Relaxed structures from a DFT study of these cases:
- pentakis(dimethylamido)tantalum adsorbed on bare Mo(110)
- the reaction Ta(NMe2)5 → TaC8H23N4* + C2H6N* + H* (in which further bonds part too; Ta(NMe2)5 = pentakis(dimethylamido)tantalum) on bare Mo(110)
- the reaction Ta(NMe2)5 → TaC8H24N4* + C2H6N* (Ta(NMe2)5 = pentakis(dimethylamido)tantalum) on bare Mo(110)
- the reaction Ta(NMe2)5 → Ta(NMe2)4* + NMe2* (Ta(NMe2)5 = pentakis(dimethylamido)tantalum) on bare Mo(110)

They can include metastable forms and reference structures, such as a clean host or a free molecule. Learned potentials proposed many of the starting structures, and made any amorphous part.

A slab (C10H30Mo64N5Ta), relaxed in r2SCAN+rVV10 with the first 32 atoms held:
110
Lattice="10.8912 0 0 -3.6304 10.2683 0 0 0 30" pbc="T T F"
Mo 0.908 1.284 6
Mo 3.63 1.284 6
Mo 6.353 1.284 6
Mo 9.076 1.284 6
Mo 0 3.851 6
Mo 2.723 3.851 6
Mo 5.446 3.851 6
Mo 8.168 3.851 6
Mo -0.908 6.418 6
Mo 1.815 6.418 6
Mo 4.538 6.418 6
Mo 7.261 6.418 6
Mo -1.815 8.985 6
Mo 0.908 8.985 6
Mo 3.63 8.985 6
Mo 6.353 8.985 6
Mo 0 0 8.223
Mo 2.723 0 8.223
Mo 5.446 0 8.223
Mo 8.168 0 8.223
Mo -0.908 2.567 8.223
Mo 1.815 2.567 8.223
Mo 4.538 2.567 8.223
Mo 7.261 2.567 8.223
Mo -1.815 5.134 8.223
Mo 0.908 5.134 8.223
Mo 3.63 5.134 8.223
Mo 6.353 5.134 8.223
Mo -2.723 7.701 8.223
Mo 0 7.701 8.223
Mo 2.723 7.701 8.223
Mo 5.446 7.701 8.223
Mo 9.075 1.28 10.444
Mo -0.012 3.855 10.442
Mo -0.889 6.417 10.441
Mo -1.813 8.987 10.446
Mo 6.367 8.996 10.422
Mo 0.913 1.282 10.455
Mo 3.636 1.277 10.455
Mo 6.342 1.298 10.453
Mo 2.729 3.855 10.455
Mo 5.413 3.875 10.473
Mo 8.148 3.865 10.464
Mo 1.84 6.393 10.46
Mo 4.542 6.426 10.455
Mo 7.267 6.401 10.478
Mo 0.926 8.973 10.465
Mo 3.632 8.984 10.452
Mo 1.813 2.534 12.537
Mo 7.247 2.562 12.539
Mo -2.71 7.713 12.539
Mo 4.548 10.248 12.539
Mo 5.402 0.021 12.596
Mo 9.97 2.546 12.552
Mo 4.561 2.563 12.609
Mo 0.841 5.136 12.568
Mo -0.008 7.692 12.556
Mo 5.431 7.704 12.641
Mo 7.236 10.248 12.579
Mo -0.895 10.262 12.583
Mo 9.068 5.043 12.657
Mo 2.733 7.688 12.729
Mo 3.658 5.132 12.757
Mo 6.344 5.26 12.792
N 7.86 5.121 14.443
H 1.16 5.013 14.647
H 1.76 3.3 14.721
H -2.427 7.168 14.689
H 3.946 2.746 14.821
H 7.447 3.06 14.843
H 6.982 8.865 14.769
H 1.728 10.004 14.759
N 3.289 4.778 14.889
H 3.553 9.922 14.895
N 2.546 8.046 14.965
C 1.924 4.337 15.09
Ta 4.331 6.864 15.155
C 2.611 9.485 15.225
C 7.819 3.967 15.346
C 8.154 6.286 15.278
H 0.464 8.122 15.333
C 4.121 3.686 15.408
H 5.175 3.939 15.374
H 9.857 0.031 15.491
H 1.184 6.531 15.586
H 8.816 3.731 15.743
C 1.356 7.591 15.704
C 6.49 9.242 15.672
H -1.884 6.08 15.943
H 7.289 6.587 15.873
N 5.331 8.441 16.004
H 7.144 4.162 16.192
H 1.629 4.283 16.152
H 2.489 9.712 16.293
H 3.845 3.417 16.436
H 7.226 9.229 16.494
H 1.461 7.817 16.775
N 4.585 6.086 17.065
H 4.594 10.028 17.18
H 2.595 5.415 17.252
C 4.844 8.963 17.281
H 6.507 6.828 17.538
H 3.959 8.431 17.628
C 3.506 5.503 17.835
C 5.721 6.208 17.96
H 5.613 8.896 18.062
H 3.756 4.513 18.249
H 6.149 5.218 18.187
H 3.275 6.146 18.701
H 5.425 6.647 18.925

A slab (C10H30Mo64N5Ta), relaxed in r2SCAN+rVV10 with the first 32 atoms held:
110
Lattice="10.8912 0 0 -3.6304 10.2683 0 0 0 30" pbc="T T F"
Mo 0.908 1.284 6
Mo 3.63 1.284 6
Mo 6.353 1.284 6
Mo 9.076 1.284 6
Mo 0 3.851 6
Mo 2.723 3.851 6
Mo 5.446 3.851 6
Mo 8.168 3.851 6
Mo -0.908 6.418 6
Mo 1.815 6.418 6
Mo 4.538 6.418 6
Mo 7.261 6.418 6
Mo -1.815 8.985 6
Mo 0.908 8.985 6
Mo 3.63 8.985 6
Mo 6.353 8.985 6
Mo 0 0 8.223
Mo 2.723 0 8.223
Mo 5.446 0 8.223
Mo 8.168 0 8.223
Mo -0.908 2.567 8.223
Mo 1.815 2.567 8.223
Mo 4.538 2.567 8.223
Mo 7.261 2.567 8.223
Mo -1.815 5.134 8.223
Mo 0.908 5.134 8.223
Mo 3.63 5.134 8.223
Mo 6.353 5.134 8.223
Mo -2.723 7.701 8.223
Mo 0 7.701 8.223
Mo 2.723 7.701 8.223
Mo 5.446 7.701 8.223
Mo 3.643 1.271 10.445
Mo 6.353 1.284 10.439
Mo 9.064 1.297 10.445
Mo -0.022 3.851 10.434
Mo -0.908 6.417 10.448
Mo 4.538 6.418 10.447
Mo -1.792 8.984 10.435
Mo 0.907 1.283 10.455
Mo 2.711 3.844 10.454
Mo 5.42 3.873 10.465
Mo 8.136 3.877 10.466
Mo 1.838 6.395 10.46
Mo 7.238 6.44 10.461
Mo 0.94 8.957 10.466
Mo 3.657 8.962 10.465
Mo 6.365 8.991 10.454
Mo 0.007 0.042 12.526
Mo 1.808 2.526 12.526
Mo 5.429 0.001 12.568
Mo 8.165 0.032 12.55
Mo 4.542 2.536 12.551
Mo 7.278 2.566 12.568
Mo 9.969 2.574 12.574
Mo 9.067 5.126 12.576
Mo 0.839 5.153 12.587
Mo -2.653 7.683 12.588
Mo 0.011 7.71 12.577
Mo -0.893 10.263 12.574
Mo 3.595 5.093 12.741
Mo 5.481 7.742 12.742
Mo 6.277 5.195 12.778
Mo 2.796 7.641 12.778
H 1.231 3.828 14.538
H 1.178 5.678 14.523
H 7.901 7.141 14.524
H -3.034 8.992 14.526
H 5.228 2.968 14.637
H 3.845 9.866 14.643
H 7.062 2.825 14.67
H 2.013 10.012 14.677
C 1.602 4.77 15.018
N 6.298 4.8 14.977
Ta 4.536 6.419 14.989
N 2.771 8.034 14.975
C 7.481 8.054 15.014
C 6.151 3.357 15.08
N 3.043 4.825 15.105
N 6.04 8.008 15.099
C 2.922 9.477 15.087
H 8.355 4.521 15.426
H 0.714 8.318 15.413
H 3.308 2.741 15.497
H 5.778 10.095 15.477
C 7.47 5.033 15.841
C 1.594 7.8 15.831
H 1.353 6.757 15.944
C 3.374 3.709 16.015
H 1.11 4.755 16.005
H 7.705 6.077 15.961
H 7.972 8.076 16
C 5.713 9.131 16.002
H 6.148 3.004 16.126
H 2.926 9.823 16.135
H 4.733 9.004 16.446
H 4.354 3.84 16.456
H 2.653 3.684 16.838
H 7.283 4.625 16.843
H 1.776 8.202 16.836
H 6.436 9.161 16.823
N 4.537 6.425 17.085
H 2.531 5.842 17.379
H 6.542 7.01 17.384
C 3.415 6.117 17.945
C 5.656 6.738 17.948
H 3.65 5.287 18.633
H 5.917 5.88 18.589
H 3.151 6.979 18.581
H 5.419 7.572 18.63

A slab (C10H30Mo64N5Ta), relaxed in r2SCAN+rVV10 with the first 32 atoms held:
110
Lattice="10.8912 0 0 -3.6304 10.2683 0 0 0 30" pbc="T T F"
Mo 0.908 1.284 6
Mo 3.63 1.284 6
Mo 6.353 1.284 6
Mo 9.076 1.284 6
Mo 0 3.851 6
Mo 2.723 3.851 6
Mo 5.446 3.851 6
Mo 8.168 3.851 6
Mo -0.908 6.418 6
Mo 1.815 6.418 6
Mo 4.538 6.418 6
Mo 7.261 6.418 6
Mo -1.815 8.985 6
Mo 0.908 8.985 6
Mo 3.63 8.985 6
Mo 6.353 8.985 6
Mo 0 0 8.223
Mo 2.723 0 8.223
Mo 5.446 0 8.223
Mo 8.168 0 8.223
Mo -0.908 2.567 8.223
Mo 1.815 2.567 8.223
Mo 4.538 2.567 8.223
Mo 7.261 2.567 8.223
Mo -1.815 5.134 8.223
Mo 0.908 5.134 8.223
Mo 3.63 5.134 8.223
Mo 6.353 5.134 8.223
Mo -2.723 7.701 8.223
Mo 0 7.701 8.223
Mo 2.723 7.701 8.223
Mo 5.446 7.701 8.223
Mo -0.904 6.415 10.442
Mo 1.821 6.412 10.442
Mo 4.54 6.427 10.441
Mo -1.817 8.989 10.444
Mo 3.632 8.991 10.439
Mo 6.355 8.985 10.448
Mo 0.922 1.273 10.48
Mo 3.604 1.284 10.48
Mo 6.325 1.303 10.47
Mo 9.069 1.284 10.451
Mo 0.019 3.837 10.459
Mo 2.746 3.828 10.465
Mo 5.438 3.845 10.451
Mo 8.171 3.844 10.452
Mo 7.261 6.417 10.45
Mo 0.89 8.995 10.454
Mo 0.001 7.662 12.537
Mo 5.472 0 12.562
Mo 7.258 2.576 12.588
Mo 9.952 2.583 12.594
Mo -1.821 5.149 12.575
Mo 6.392 5.139 12.55
Mo 0.898 5.167 12.553
Mo 3.623 5.175 12.562
Mo 2.754 7.692 12.565
Mo 5.435 7.731 12.574
Mo 8.165 7.696 12.56
Mo -3.606 10.231 12.582
Mo 4.548 10.257 12.562
Mo 2.72 0.014 12.779
Mo 1.839 2.585 12.764
Mo 4.513 2.594 12.781
H -0.435 1.689 14.562
H 3.634 4.933 14.606
H 5.425 0.372 14.685
H -0.804 3.481 14.673
H 5.455 4.936 14.731
H 1.688 8.838 14.734
N 1.231 2.97 14.935
N -0.171 9.832 14.916
N 4.557 3.023 15.018
H 6.685 3.019 15.036
H -0.165 7.72 14.997
H -3.248 9.701 14.954
C -0.181 2.64 15.071
C 4.519 4.476 15.103
C 1.273 9.777 15.149
H 0.821 5.033 15.269
H -1.752 8.453 15.27
Ta 2.752 1.514 15.462
C -0.694 8.573 15.466
C 5.84 2.697 15.678
C 1.374 4.199 15.738
H 5.956 1.643 15.898
H 2.401 4.51 15.858
H 10.083 0.166 16.047
C -3.434 9.988 15.997
H -0.498 2.511 16.112
H 4.438 4.856 16.137
H 1.542 9.813 16.212
N 1.224 0.615 16.501
H -0.511 8.488 16.546
H 5.949 3.249 16.618
H 7.416 9.058 16.586
H 0.946 4.041 16.739
N 3.601 1.643 17.329
H 3.813 3.737 17.461
H -0.264 9.87 17.795
C 0.829 0.961 17.859
H -0.209 1.324 17.881
C 3.922 2.844 18.069
C 3.778 0.513 18.221
H 1.465 1.733 18.283
H 4.846 0.35 18.434
H 0.858 0.079 18.516
H 4.942 2.824 18.48
H 3.242 2.952 18.93
H 3.286 0.68 19.19

A slab (C10H30Mo64N5Ta), relaxed in r2SCAN+rVV10 with the first 32 atoms held:
110
Lattice="10.8912 0 0 -3.6304 10.2683 0 0 0 30" pbc="T T F"
Mo 0.908 1.284 6
Mo 3.63 1.284 6
Mo 6.353 1.284 6
Mo 9.076 1.284 6
Mo 0 3.851 6
Mo 2.723 3.851 6
Mo 5.446 3.851 6
Mo 8.168 3.851 6
Mo -0.908 6.418 6
Mo 1.815 6.418 6
Mo 4.538 6.418 6
Mo 7.261 6.418 6
Mo -1.815 8.985 6
Mo 0.908 8.985 6
Mo 3.63 8.985 6
Mo 6.353 8.985 6
Mo 0 0 8.223
Mo 2.723 0 8.223
Mo 5.446 0 8.223
Mo 8.168 0 8.223
Mo -0.908 2.567 8.223
Mo 1.815 2.567 8.223
Mo 4.538 2.567 8.223
Mo 7.261 2.567 8.223
Mo -1.815 5.134 8.223
Mo 0.908 5.134 8.223
Mo 3.63 5.134 8.223
Mo 6.353 5.134 8.223
Mo -2.723 7.701 8.223
Mo 0 7.701 8.223
Mo 2.723 7.701 8.223
Mo 5.446 7.701 8.223
Mo 6.372 1.283 10.437
Mo 2.735 3.842 10.45
Mo 0.004 3.859 10.441
Mo 8.17 3.86 10.441
Mo -0.918 6.423 10.439
Mo 7.247 6.428 10.445
Mo 0.928 8.967 10.439
Mo 0.918 1.28 10.457
Mo 3.643 1.267 10.463
Mo 9.085 1.27 10.473
Mo 5.44 3.851 10.45
Mo 1.794 6.424 10.459
Mo 4.515 6.427 10.471
Mo -1.802 8.988 10.472
Mo 3.621 8.997 10.452
Mo 6.347 8.993 10.466
Mo 0.893 5.116 12.536
Mo 9.034 5.131 12.539
Mo 2.743 0.007 12.589
Mo 4.546 2.544 12.602
Mo -0.91 2.62 12.557
Mo 1.825 2.555 12.56
Mo 7.214 2.576 12.567
Mo 3.638 5.097 12.576
Mo 6.37 5.11 12.59
Mo 5.449 7.669 12.568
Mo 8.14 7.721 12.591
Mo 0.002 0.027 12.671
Mo 8.225 0.061 12.69
Mo -0.006 7.668 12.707
Mo 2.671 7.699 12.719
Mo 1.863 10.233 12.668
N 9.695 0.41 14.475
H -0.705 2.555 14.578
H 5.126 7.287 14.659
H 4.008 5.444 14.807
N 3.001 7.318 14.844
H -2.397 7.384 14.795
H 4.208 2.125 14.899
H 2.233 5.311 14.859
H -1.87 9.121 14.933
N -0.304 7.696 14.968
C 9.543 1.754 15.051
H 8.506 2.098 15.099
H 4.357 8.905 15.052
Ta 1.296 9.141 15.061
H 2.456 1.955 15.219
C 3.071 5.911 15.219
C 4.304 7.838 15.214
H 6.639 8.784 15.233
C -1.675 8.105 15.264
H -0.908 5.719 15.417
H 0.83 5.992 15.524
C 3.468 1.715 15.603
C 6.487 9.803 15.582
C -0.133 6.44 15.712
N 3.683 0.303 15.801
H 6.335 1.377 16.023
H -3.46 10.167 16.005
H 9.95 1.791 16.071
H 3.163 5.762 16.308
H 4.563 7.623 16.261
H -1.902 8.031 16.339
H 5.745 9.795 16.392
H 3.602 2.27 16.545
N 2.547 9.63 16.588
H -0.229 6.619 16.795
C 6.507 0.737 16.891
C -0.402 10.194 17.135
H 2.143 0.063 17.245
H 7.568 0.834 17.169
H -0.189 9.14 17.346
H 2.552 7.733 17.482
H 5.92 1.131 17.737
C 2.809 8.77 17.714
H 3.723 0.521 17.913
H 3.869 8.796 18.02
H 2.221 9.068 18.598

A slab (C10H30Mo64N5Ta), relaxed in r2SCAN+rVV10 with the first 32 atoms held:
110
Lattice="10.8912 0 0 -3.6304 10.2683 0 0 0 30" pbc="T T F"
Mo 0.908 1.284 6
Mo 3.63 1.284 6
Mo 6.353 1.284 6
Mo 9.076 1.284 6
Mo 0 3.851 6
Mo 2.723 3.851 6
Mo 5.446 3.851 6
Mo 8.168 3.851 6
Mo -0.908 6.418 6
Mo 1.815 6.418 6
Mo 4.538 6.418 6
Mo 7.261 6.418 6
Mo -1.815 8.985 6
Mo 0.908 8.985 6
Mo 3.63 8.985 6
Mo 6.353 8.985 6
Mo 0 0 8.223
Mo 2.723 0 8.223
Mo 5.446 0 8.223
Mo 8.168 0 8.223
Mo -0.908 2.567 8.223
Mo 1.815 2.567 8.223
Mo 4.538 2.567 8.223
Mo 7.261 2.567 8.223
Mo -1.815 5.134 8.223
Mo 0.908 5.134 8.223
Mo 3.63 5.134 8.223
Mo 6.353 5.134 8.223
Mo -2.723 7.701 8.223
Mo 0 7.701 8.223
Mo 2.723 7.701 8.223
Mo 5.446 7.701 8.223
Mo 3.628 1.286 10.446
Mo 6.361 1.287 10.447
Mo -0.007 3.845 10.449
Mo 2.724 3.85 10.444
Mo -0.905 6.417 10.441
Mo 1.814 6.42 10.448
Mo 4.538 6.419 10.45
Mo 7.264 6.419 10.449
Mo -1.817 8.985 10.449
Mo 0.909 8.982 10.447
Mo 3.629 8.984 10.443
Mo 6.348 8.982 10.445
Mo 0.882 1.3 10.469
Mo 9.059 1.299 10.491
Mo 5.468 3.835 10.469
Mo 8.191 3.835 10.49
Mo 4.522 2.554 12.545
Mo 1.832 2.584 12.553
Mo -1.766 5.133 12.586
Mo 0.913 5.139 12.563
Mo 3.607 5.166 12.568
Mo 6.327 5.161 12.58
Mo -2.71 7.696 12.563
Mo -0.009 7.717 12.581
Mo 2.733 7.686 12.585
Mo 5.432 7.703 12.569
Mo -3.613 10.243 12.584
Mo -0.879 10.236 12.563
Mo 1.813 10.265 12.56
Mo 4.488 10.267 12.589
Mo 7.336 2.572 12.842
Mo 9.918 2.556 12.859
H 0.94 0.325 14.48
H 5.486 4.808 14.555
H 1.789 2.36 14.765
H 4.606 2.6 14.837
H 6.445 10.196 14.825
N -0.311 1.994 14.931
N 6.679 3.083 14.911
H 7.229 5.146 14.945
H -1.812 5.612 14.954
H 3.715 10.191 15.01
C 0.018 0.586 15.089
H 0.793 3.783 15.239
C 6.382 4.493 15.171
H 5.672 1.253 15.33
C 0.893 2.708 15.348
C 5.523 2.327 15.411
H -0.146 5.739 15.503
H 4.895 9.076 15.716
Ta 8.551 2.625 15.838
C -1.172 5.509 15.839
C 4.209 9.907 15.949
H 0.337 0.324 16.105
H 6.068 4.673 16.203
H 1.169 2.469 16.387
H 5.303 2.594 16.45
N -1.277 4.212 16.455
H -1.476 6.311 16.535
N 8.526 0.759 16.551
H 3.429 9.505 16.616
H 0.546 4.433 17.489
N 7.549 2.998 17.648
H 6.281 9.815 17.572
C -0.507 4.192 17.683
C 9.185 0.347 17.771
H 7.883 5.085 17.751
H 6.662 1.096 17.916
H 9.709 1.18 18.241
H -0.551 3.213 18.164
C 7.405 4.284 18.31
C 6.757 2.054 18.419
H 6.342 4.55 18.434
H -0.882 4.933 18.401
H 4.836 10.219 18.5
H 5.742 2.439 18.599
H 7.831 4.264 19.325
H 7.196 1.883 19.415

A slab (C10H30Mo64N5Ta), relaxed in r2SCAN+rVV10 with the first 32 atoms held:
110
Lattice="10.8912 0 0 -3.6304 10.2683 0 0 0 30" pbc="T T F"
Mo 0.908 1.284 6
Mo 3.63 1.284 6
Mo 6.353 1.284 6
Mo 9.076 1.284 6
Mo 0 3.851 6
Mo 2.723 3.851 6
Mo 5.446 3.851 6
Mo 8.168 3.851 6
Mo -0.908 6.418 6
Mo 1.815 6.418 6
Mo 4.538 6.418 6
Mo 7.261 6.418 6
Mo -1.815 8.985 6
Mo 0.908 8.985 6
Mo 3.63 8.985 6
Mo 6.353 8.985 6
Mo 0 0 8.223
Mo 2.723 0 8.223
Mo 5.446 0 8.223
Mo 8.168 0 8.223
Mo -0.908 2.567 8.223
Mo 1.815 2.567 8.223
Mo 4.538 2.567 8.223
Mo 7.261 2.567 8.223
Mo -1.815 5.134 8.223
Mo 0.908 5.134 8.223
Mo 3.63 5.134 8.223
Mo 6.353 5.134 8.223
Mo -2.723 7.701 8.223
Mo 0 7.701 8.223
Mo 2.723 7.701 8.223
Mo 5.446 7.701 8.223
Mo 6.339 1.295 10.442
Mo 9.064 1.289 10.443
Mo 2.713 3.862 10.423
Mo 7.273 6.41 10.45
Mo 0.898 8.992 10.442
Mo 3.624 8.989 10.438
Mo 6.354 8.986 10.45
Mo 0.909 1.279 10.461
Mo 3.601 1.306 10.475
Mo 0.026 3.827 10.469
Mo 5.421 3.87 10.477
Mo 8.163 3.857 10.458
Mo -0.875 6.393 10.468
Mo 1.83 6.404 10.471
Mo 4.55 6.419 10.453
Mo -1.798 8.972 10.452
Mo 5.465 0.002 12.534
Mo 5.472 7.735 12.525
Mo 2.742 7.752 12.534
Mo 7.241 10.239 12.523
Mo 8.137 0.019 12.564
Mo 7.255 2.545 12.566
Mo 9.928 2.555 12.57
Mo 6.398 5.121 12.615
Mo 9.052 5.123 12.576
Mo -0.022 7.704 12.608
Mo 8.168 7.68 12.565
Mo -0.89 10.215 12.601
Mo 4.442 2.612 12.661
Mo 3.624 5.19 12.748
Mo 1.798 2.556 12.788
Mo 0.97 5.056 12.8
H 4.721 1.568 14.402
H 1.141 7.583 14.525
H -1.743 10.143 14.648
H 5.987 6.254 14.749
H -0.63 7.227 14.697
H -0.566 2.439 14.784
H -0.195 0.697 14.887
N 1.521 1.961 14.942
H 5.783 4.47 14.904
N 0.617 5.524 14.913
H 6.095 2.598 15.026
N 3.983 5.6 14.986
H 4.243 7.715 14.989
H -1.483 5.177 15.088
C 0.402 6.955 15.064
C 0.116 1.701 15.238
Ta 2.563 3.947 15.174
C 5.41 5.439 15.247
C 2.202 0.725 15.321
H 3.276 0.821 15.336
C 5.142 2.101 15.305
H 2.614 7.162 15.403
C 3.665 6.927 15.509
C -0.537 4.963 15.629
H -0.457 3.898 15.776
H 5.449 1.237 15.924
N 4.194 2.943 15.96
H 0.405 7.307 16.106
H 1.881 0.373 16.313
H -0.092 1.724 16.32
H 5.652 5.53 16.315
H -0.639 5.425 16.619
H 3.918 6.99 16.578
N 1.883 4.073 17.108
H 1.701 6.166 17.198
C 4.706 3.192 17.305
H 5.772 3.454 17.273
H 2.033 2.021 17.538
H 4.172 4.004 17.792
C 1.677 5.296 17.849
H 4.622 2.29 17.929
C 1.732 2.953 18.01
H 0.687 2.857 18.348
H 0.718 5.292 18.39
H 2.462 5.432 18.612
H 2.341 3.079 18.919

A slab (C10H30Mo64N5Ta), relaxed in r2SCAN+rVV10 with the first 32 atoms held:
110
Lattice="10.8912 0 0 -3.6304 10.2683 0 0 0 30" pbc="T T F"
Mo 0.908 1.284 6
Mo 3.63 1.284 6
Mo 6.353 1.284 6
Mo 9.076 1.284 6
Mo 0 3.851 6
Mo 2.723 3.851 6
Mo 5.446 3.851 6
Mo 8.168 3.851 6
Mo -0.908 6.418 6
Mo 1.815 6.418 6
Mo 4.538 6.418 6
Mo 7.261 6.418 6
Mo -1.815 8.985 6
Mo 0.908 8.985 6
Mo 3.63 8.985 6
Mo 6.353 8.985 6
Mo 0 0 8.223
Mo 2.723 0 8.223
Mo 5.446 0 8.223
Mo 8.168 0 8.223
Mo -0.908 2.567 8.223
Mo 1.815 2.567 8.223
Mo 4.538 2.567 8.223
Mo 7.261 2.567 8.223
Mo -1.815 5.134 8.223
Mo 0.908 5.134 8.223
Mo 3.63 5.134 8.223
Mo 6.353 5.134 8.223
Mo -2.723 7.701 8.223
Mo 0 7.701 8.223
Mo 2.723 7.701 8.223
Mo 5.446 7.701 8.223
Mo 0.911 1.289 10.45
Mo 3.63 1.283 10.449
Mo 6.348 1.286 10.443
Mo 9.08 1.278 10.441
Mo -0.006 3.855 10.448
Mo -0.9 6.424 10.434
Mo -1.824 8.985 10.448
Mo 3.627 8.991 10.449
Mo 6.36 8.981 10.432
Mo 2.732 3.859 10.454
Mo 5.419 3.876 10.476
Mo 8.155 3.861 10.459
Mo 1.837 6.398 10.465
Mo 4.532 6.43 10.481
Mo 7.26 6.406 10.476
Mo 0.925 8.977 10.467
Mo 7.259 2.545 12.536
Mo 0.853 5.13 12.537
Mo -0.037 7.695 12.55
Mo 4.548 10.256 12.536
Mo 2.706 0.017 12.576
Mo 5.413 0.025 12.581
Mo -0.889 2.537 12.556
Mo 1.831 2.568 12.582
Mo 4.547 2.561 12.559
Mo 9.056 5.066 12.627
Mo 5.409 7.7 12.638
Mo 8.142 7.73 12.552
Mo 7.261 10.257 12.585
Mo 6.364 5.196 12.734
Mo 3.653 5.126 12.822
Mo 2.751 7.677 12.787
N 7.833 4.969 14.431
H 7.521 2.843 14.696
H 1.369 10.1 14.705
H 2.427 2.907 14.828
H 0.001 8.103 14.779
H 7.882 7.039 14.922
N 2.128 8.121 14.91
H 5.2 9.662 14.977
H 1.413 4.362 15.084
N 3.516 4.704 15.076
H 0.76 6.513 15.144
H 3.132 9.98 15.126
C 7.954 3.729 15.203
H 4.931 3.122 15.279
Ta 3.737 6.807 15.291
C 0.83 7.585 15.327
C 2.153 9.533 15.284
H 8.999 3.482 15.435
C 2.347 3.873 15.374
C 8.082 6.058 15.377
H 5.566 4.737 15.556
H 6.772 9.26 15.647
C 4.689 4.102 15.723
H -1.771 6.042 15.74
C 5.69 9.231 15.853
N 5.218 7.886 16.121
H 7.405 3.803 16.155
H 7.421 5.965 16.245
H 1.845 9.694 16.324
H 2.28 3.596 16.429
H 0.631 7.779 16.388
H 5.492 9.88 16.721
H 4.528 3.966 16.801
N 2.981 6.624 17.236
C 5.83 7.445 17.372
H 6.912 7.612 17.35
H 3.312 8.691 17.54
H 5.64 6.391 17.569
H 2.872 4.593 17.816
H 1.303 5.411 17.784
C 2.378 5.545 17.992
C 2.803 7.848 18.005
H 1.741 8.119 18.129
H 5.432 8.023 18.215
H 3.205 7.73 19.021
H 2.466 5.744 19.068

A slab (C10H30Mo64N5Ta), relaxed in r2SCAN+rVV10 with the first 32 atoms held:
110
Lattice="10.8912 0 0 -3.6304 10.2683 0 0 0 30" pbc="T T F"
Mo 0.908 1.284 6
Mo 3.63 1.284 6
Mo 6.353 1.284 6
Mo 9.076 1.284 6
Mo 0 3.851 6
Mo 2.723 3.851 6
Mo 5.446 3.851 6
Mo 8.168 3.851 6
Mo -0.908 6.418 6
Mo 1.815 6.418 6
Mo 4.538 6.418 6
Mo 7.261 6.418 6
Mo -1.815 8.985 6
Mo 0.908 8.985 6
Mo 3.63 8.985 6
Mo 6.353 8.985 6
Mo 0 0 8.223
Mo 2.723 0 8.223
Mo 5.446 0 8.223
Mo 8.168 0 8.223
Mo -0.908 2.567 8.223
Mo 1.815 2.567 8.223
Mo 4.538 2.567 8.223
Mo 7.261 2.567 8.223
Mo -1.815 5.134 8.223
Mo 0.908 5.134 8.223
Mo 3.63 5.134 8.223
Mo 6.353 5.134 8.223
Mo -2.723 7.701 8.223
Mo 0 7.701 8.223
Mo 2.723 7.701 8.223
Mo 5.446 7.701 8.223
Mo 0.907 1.284 10.432
Mo 2.734 3.835 10.433
Mo 8.176 3.849 10.431
Mo 4.532 6.422 10.443
Mo 7.256 6.419 10.446
Mo 0.923 8.973 10.439
Mo 3.616 1.294 10.461
Mo 6.341 1.294 10.45
Mo 9.068 1.291 10.459
Mo 0.024 3.836 10.455
Mo 5.438 3.872 10.463
Mo -0.919 6.424 10.45
Mo 1.83 6.416 10.481
Mo -1.805 8.969 10.467
Mo 3.619 8.984 10.463
Mo 6.363 8.972 10.455
Mo 2.686 0.043 12.526
Mo 0.939 5.115 12.549
Mo 6.373 5.148 12.547
Mo 9.07 5.097 12.526
Mo 5.484 7.727 12.546
Mo 5.443 0.031 12.641
Mo 10.873 0.014 12.572
Mo 7.223 2.515 12.614
Mo 9.956 2.544 12.558
Mo 2.693 7.748 12.624
Mo 4.593 10.231 12.58
Mo 4.495 2.57 12.675
Mo 3.669 5.16 12.742
Mo -0.037 7.601 12.682
Mo -2.687 7.754 12.68
Mo 1.836 2.561 12.792
H 1.377 8.65 13.699
C 5.65 1.802 14.411
N -1.379 7.56 14.444
H 6.774 2.051 14.524
H 5.686 0.688 14.662
H -1.724 5.451 14.723
H 3.388 7.654 14.843
H -0.9 9.578 14.815
N 1.427 2.725 14.991
N 3.861 5.599 15.022
H -0.567 3.444 15.147
H 0.668 4.7 15.06
Ta 3.331 3.592 15.191
H 5.913 5.044 15.168
H 5.606 6.793 15.202
H 0.389 0.908 15.33
C -1.588 6.388 15.29
H 1.999 6.594 15.258
C 3.065 6.755 15.422
C -1.219 8.683 15.361
N 4.998 2.5 15.5
C 0.454 3.701 15.475
C 5.225 5.815 15.536
H 2.127 0.871 15.679
C 1.232 1.481 15.742
H 8.399 6.508 15.904
H -2.152 8.92 15.89
H -0.735 6.223 15.966
H -0.435 8.47 16.105
H 6.846 3.16 16.272
H 3.245 7.025 16.472
C 5.918 2.682 16.623
H 0.472 3.763 16.572
H 5.233 5.795 16.636
H 1.032 1.702 16.796
H 6.195 1.713 17.056
N 3.058 3.624 17.239
H 5.481 3.31 17.395
H 2.22 5.554 17.411
H 3.608 1.612 17.552
C 2.561 4.73 18.033
C 3.239 2.474 18.108
H 2.298 2.19 18.601
H 1.708 4.419 18.656
H 3.329 5.117 18.723
H 3.959 2.691 18.913
